Relaxed structures from a DFT study of Al on Si's site next to interstitial C in SiC (P63mc); 4H polytype

They can include metastable forms, forms that only their symmetry keeps from distorting, and reference structures, such as a clean host or a free molecule. Many lattices were held, and may come from another functional. Learned potentials proposed many of the starting structures, and made any amorphous part.

A supercell with the defect (1 Al, 49 C and 47 Si atoms, charge -1), relaxed in r2SCAN:
97
Lattice="9.2337 5.3311 0 -9.2337 5.3311 0 0 5.3311 10.0772" pbc="T T T"
Al 1.671 2.592 0.014
Si 6.114 5.258 0.002
Si 1.583 8.072 0.002
Si -1.693 2.47 0.066
Si 0.096 5.562 0.066
C -1.563 2.645 1.92
C -6.151 5.336 1.892
C -3.075 5.325 1.882
C 3.078 5.331 1.888
C 6.139 5.317 1.897
C 0.006 5.357 1.921
C -4.621 7.99 1.891
C -1.54 7.998 1.887
C 1.545 8.016 1.897
C 4.617 7.994 1.89
C -0.002 10.664 1.886
C 1.531 2.675 1.963
Si 0.008 1.78 2.524
Si -4.618 4.442 2.521
Si -1.54 4.441 2.511
Si 1.544 4.439 2.532
Si 4.608 4.432 2.527
Si -6.165 7.114 2.536
Si -3.082 7.103 2.513
Si 0.003 7.132 2.541
Si 3.079 7.106 2.516
Si 6.137 7.09 2.545
Si -1.543 9.776 2.515
Si 1.542 9.787 2.525
C -1.539 4.44 4.407
C 1.539 4.454 4.426
C -6.152 7.105 4.427
C -3.084 7.098 4.398
C 0 7.119 4.419
C 3.087 7.102 4.4
C 6.15 7.099 4.428
C -4.619 9.765 4.42
C -1.545 9.775 4.401
C 1.539 9.779 4.412
C 4.615 9.769 4.414
C -0.005 12.445 4.411
Si -3.08 5.328 5.038
Si -0.003 5.338 5.043
Si 3.079 5.331 5.044
Si -7.697 8.002 5.04
Si -4.616 7.989 5.044
Si -1.555 7.999 5.022
Si 1.556 7.994 5.026
Si 4.615 7.993 5.044
Si 7.696 7.995 5.041
Si -3.08 10.654 5.047
Si -0.009 10.675 5.024
Si 3.074 10.664 5.047
C -0.009 5.335 6.926
C -4.614 7.991 6.929
C -1.56 8 6.876
C 1.593 7.966 6.884
C 4.624 7.994 6.922
C -6.147 10.657 6.922
C -3.078 10.66 6.936
C -0.015 10.674 6.88
C 3.072 10.665 6.928
C 6.152 10.658 6.921
C -1.536 13.329 6.927
C 1.54 13.333 6.925
Si 0.072 8.843 7.482
Si -3.066 8.876 7.546
Si -1.525 11.545 7.545
Si -1.543 6.231 7.566
Si 1.537 6.21 7.56
Si -6.15 8.887 7.555
Si 3.086 8.893 7.563
Si 6.156 8.88 7.554
Si 1.528 11.549 7.568
Si 4.616 11.546 7.558
Si -4.617 11.551 7.557
Si 0.002 14.221 7.557
C -0.232 8.246 9.226
C 0.448 9.408 9.225
C 1.555 6.1 9.419
C 6.163 8.842 9.45
C 3.192 8.936 9.421
C -1.618 6.081 9.463
C -6.113 8.904 9.451
C -3.076 8.866 9.451
C -4.598 11.542 9.454
C -1.52 11.561 9.452
C 4.631 11.555 9.454
C 1.623 11.691 9.465
C 0.005 14.205 9.454
Si -3.051 10.647 10.072
Si -6.135 10.653 10.071
Si 3.097 10.676 10.065
Si -4.597 13.317 10.071
Si -1.532 13.332 10.071
Si 4.619 13.321 10.073
Si -0.003 15.974 10.063

A supercell with the defect (1 Al, 49 C and 47 Si atoms, charge -1), relaxed in HSE06:
97
Lattice="9.2337 5.3311 0 -9.2337 5.3311 0 0 5.3311 10.0772" pbc="T T T"
Al 1.677 2.589 0.016
Si 6.113 5.258 0.002
Si 1.583 8.072 0.002
Si -1.694 2.471 0.067
Si 0.094 5.562 0.067
C -1.563 2.645 1.921
C -6.151 5.336 1.892
C -3.075 5.325 1.883
C 3.078 5.331 1.889
C 6.139 5.317 1.897
C 0.006 5.357 1.922
C -4.621 7.99 1.891
C -1.54 7.998 1.887
C 1.545 8.016 1.897
C 4.617 7.994 1.89
C -0.002 10.664 1.886
C 1.531 2.675 1.967
Si 0.007 1.78 2.525
Si -4.618 4.442 2.521
Si -1.54 4.441 2.513
Si 1.545 4.44 2.534
Si 4.608 4.432 2.527
Si -6.164 7.113 2.537
Si -3.082 7.103 2.512
Si 0.003 7.132 2.541
Si 3.08 7.106 2.515
Si 6.137 7.09 2.546
Si -1.543 9.776 2.514
Si 1.542 9.787 2.524
C -1.539 4.44 4.408
C 1.539 4.454 4.428
C -6.152 7.105 4.428
C -3.085 7.098 4.397
C 0 7.119 4.419
C 3.088 7.101 4.4
C 6.15 7.099 4.429
C -4.619 9.764 4.42
C -1.545 9.775 4.4
C 1.539 9.779 4.412
C 4.615 9.769 4.415
C -0.006 12.445 4.411
Si -3.08 5.328 5.039
Si -0.003 5.338 5.044
Si 3.08 5.331 5.045
Si -7.697 8.001 5.04
Si -4.616 7.989 5.044
Si -1.555 7.998 5.02
Si 1.557 7.993 5.024
Si 4.615 7.993 5.044
Si 7.696 7.995 5.042
Si -3.08 10.654 5.047
Si -0.009 10.675 5.022
Si 3.075 10.664 5.047
C -0.009 5.336 6.927
C -4.614 7.991 6.93
C -1.559 8.002 6.874
C 1.593 7.966 6.882
C 4.623 7.995 6.922
C -6.148 10.657 6.923
C -3.078 10.66 6.937
C -0.015 10.673 6.878
C 3.072 10.665 6.929
C 6.154 10.659 6.922
C -1.536 13.329 6.927
C 1.539 13.331 6.926
Si 0.072 8.843 7.475
Si -3.066 8.876 7.547
Si -1.525 11.545 7.545
Si -1.541 6.235 7.567
Si 1.536 6.211 7.561
Si -6.151 8.886 7.555
Si 3.085 8.893 7.563
Si 6.156 8.881 7.555
Si 1.526 11.545 7.568
Si 4.616 11.546 7.558
Si -4.617 11.552 7.557
Si 0.003 14.221 7.557
C -0.233 8.248 9.221
C 0.444 9.408 9.22
C 1.555 6.098 9.42
C 6.164 8.842 9.45
C 3.194 8.937 9.421
C -1.619 6.083 9.464
C -6.112 8.903 9.451
C -3.077 8.866 9.452
C -4.598 11.542 9.454
C -1.521 11.562 9.452
C 4.631 11.555 9.454
C 1.622 11.69 9.465
C 0.005 14.205 9.454
Si -3.052 10.647 10.071
Si -6.134 10.652 10.07
Si 3.096 10.676 10.065
Si -4.596 13.317 10.07
Si -1.531 13.333 10.07
Si 4.619 13.321 10.072
Si -0.003 15.974 10.063

A supercell with the defect (1 Al, 49 C and 47 Si atoms, charge -1), relaxed in PBEsol:
97
Lattice="9.2337 5.3311 0 -9.2337 5.3311 0 0 5.3311 10.0772" pbc="T T T"
Al 1.678 2.589 0.023
Si 6.111 5.255 0.004
Si 1.584 8.077 0.003
Si -1.69 2.47 0.068
Si 0.099 5.56 0.067
C -1.562 2.646 1.922
C -6.151 5.337 1.893
C -3.075 5.325 1.882
C 3.077 5.331 1.888
C 6.138 5.317 1.897
C 0.004 5.354 1.923
C -4.621 7.99 1.892
C -1.541 7.997 1.886
C 1.544 8.016 1.898
C 4.618 7.995 1.889
C -0.003 10.665 1.885
C 1.531 2.675 1.97
Si 0.006 1.78 2.526
Si -4.618 4.442 2.521
Si -1.54 4.441 2.513
Si 1.544 4.441 2.534
Si 4.607 4.432 2.529
Si -6.164 7.113 2.539
Si -3.082 7.103 2.512
Si 0.002 7.132 2.54
Si 3.08 7.106 2.514
Si 6.136 7.091 2.546
Si -1.544 9.777 2.514
Si 1.541 9.788 2.524
C -1.54 4.44 4.408
C 1.538 4.455 4.428
C -6.152 7.105 4.429
C -3.086 7.097 4.397
C -0.001 7.119 4.418
C 3.089 7.101 4.398
C 6.149 7.098 4.429
C -4.62 9.764 4.421
C -1.547 9.775 4.399
C 1.538 9.78 4.411
C 4.614 9.77 4.415
C -0.006 12.445 4.411
Si -3.081 5.328 5.04
Si -0.004 5.339 5.044
Si 3.079 5.332 5.046
Si -7.698 8.002 5.04
Si -4.616 7.989 5.045
Si -1.557 7.999 5.018
Si 1.557 7.993 5.02
Si 4.614 7.994 5.045
Si 7.694 7.995 5.043
Si -3.081 10.654 5.048
Si -0.011 10.675 5.02
Si 3.074 10.664 5.048
C -0.011 5.336 6.926
C -4.614 7.991 6.931
C -1.56 8.003 6.874
C 1.593 7.965 6.877
C 4.621 7.996 6.923
C -6.15 10.658 6.924
C -3.08 10.661 6.937
C -0.018 10.673 6.879
C 3.071 10.666 6.929
C 6.154 10.661 6.923
C -1.537 13.329 6.928
C 1.538 13.329 6.926
Si 0.069 8.844 7.463
Si -3.068 8.877 7.547
Si -1.528 11.545 7.545
Si -1.54 6.237 7.569
Si 1.534 6.213 7.558
Si -6.153 8.887 7.555
Si 3.081 8.894 7.562
Si 6.155 8.883 7.555
Si 1.525 11.543 7.571
Si 4.615 11.546 7.558
Si -4.62 11.553 7.558
Si 0.002 14.221 7.557
C -0.218 8.234 9.219
C 0.47 9.403 9.218
C 1.555 6.098 9.418
C 6.164 8.839 9.449
C -3.071 8.868 9.45
C 3.194 8.938 9.42
C -1.618 6.08 9.462
C -6.109 8.905 9.451
C -4.597 11.542 9.454
C -1.518 11.556 9.451
C 4.632 11.555 9.454
C 1.625 11.693 9.464
C 0.006 14.205 9.453
Si -3.05 10.646 10.071
Si -6.132 10.654 10.073
Si 3.095 10.677 10.065
Si -4.596 13.315 10.073
Si -1.529 13.33 10.07
Si 4.623 13.321 10.073
Si -0.004 15.976 10.063

A supercell with the defect (1 Al, 49 C and 47 Si atoms, charge -1), relaxed in RPBE:
97
Lattice="9.2337 5.3311 0 -9.2337 5.3311 0 0 5.3311 10.0772" pbc="T T T"
Al 1.678 2.588 0.021
Si 6.11 5.255 0.004
Si 1.584 8.077 0.003
Si -1.692 2.469 0.069
Si 0.098 5.562 0.068
C -1.562 2.647 1.922
C -6.151 5.337 1.893
C -3.075 5.325 1.882
C 3.077 5.331 1.888
C 6.138 5.317 1.897
C 0.004 5.354 1.923
C -4.621 7.99 1.892
C -1.54 7.997 1.887
C 1.544 8.016 1.898
C 4.618 7.995 1.889
C -0.003 10.665 1.885
C 1.531 2.675 1.968
Si 0.006 1.78 2.525
Si -4.618 4.442 2.522
Si -1.541 4.441 2.514
Si 1.544 4.441 2.534
Si 4.607 4.432 2.529
Si -6.165 7.114 2.539
Si -3.082 7.103 2.512
Si 0.003 7.132 2.54
Si 3.08 7.106 2.514
Si 6.137 7.091 2.546
Si -1.544 9.777 2.514
Si 1.541 9.788 2.524
C -1.54 4.44 4.408
C 1.538 4.455 4.428
C -6.152 7.105 4.429
C -3.085 7.097 4.397
C -0.001 7.119 4.419
C 3.089 7.101 4.398
C 6.15 7.099 4.429
C -4.62 9.764 4.421
C -1.546 9.775 4.399
C 1.538 9.78 4.411
C 4.614 9.77 4.414
C -0.006 12.445 4.411
Si -3.081 5.328 5.039
Si -0.004 5.339 5.043
Si 3.079 5.332 5.045
Si -7.698 8.002 5.04
Si -4.616 7.989 5.045
Si -1.556 7.999 5.018
Si 1.557 7.993 5.02
Si 4.614 7.994 5.044
Si 7.695 7.995 5.043
Si -3.081 10.654 5.048
Si -0.01 10.675 5.02
Si 3.074 10.664 5.047
C -0.011 5.336 6.926
C -4.614 7.991 6.931
C -1.56 8.003 6.874
C 1.594 7.965 6.878
C 4.622 7.996 6.923
C -6.15 10.658 6.924
C -3.08 10.661 6.938
C -0.017 10.673 6.879
C 3.071 10.666 6.929
C 6.154 10.66 6.923
C -1.537 13.329 6.928
C 1.538 13.33 6.926
Si 0.07 8.844 7.467
Si -3.067 8.877 7.547
Si -1.527 11.545 7.545
Si -1.54 6.237 7.569
Si 1.534 6.213 7.559
Si -6.152 8.887 7.555
Si 3.082 8.894 7.562
Si 6.155 8.882 7.555
Si 1.525 11.543 7.57
Si 4.615 11.546 7.558
Si -4.619 11.553 7.558
Si 0.002 14.221 7.557
C -0.222 8.234 9.221
C 0.466 9.406 9.22
C 1.555 6.098 9.419
C 6.164 8.839 9.449
C -3.072 8.868 9.45
C 3.195 8.937 9.42
C -1.619 6.078 9.462
C -6.109 8.905 9.451
C -4.597 11.542 9.454
C -1.519 11.557 9.451
C 4.631 11.555 9.454
C 1.626 11.694 9.464
C 0.005 14.205 9.453
Si -3.05 10.646 10.071
Si -6.132 10.654 10.073
Si 3.095 10.677 10.065
Si -4.596 13.315 10.072
Si -1.53 13.33 10.07
Si 4.622 13.321 10.073
Si -0.004 15.975 10.063
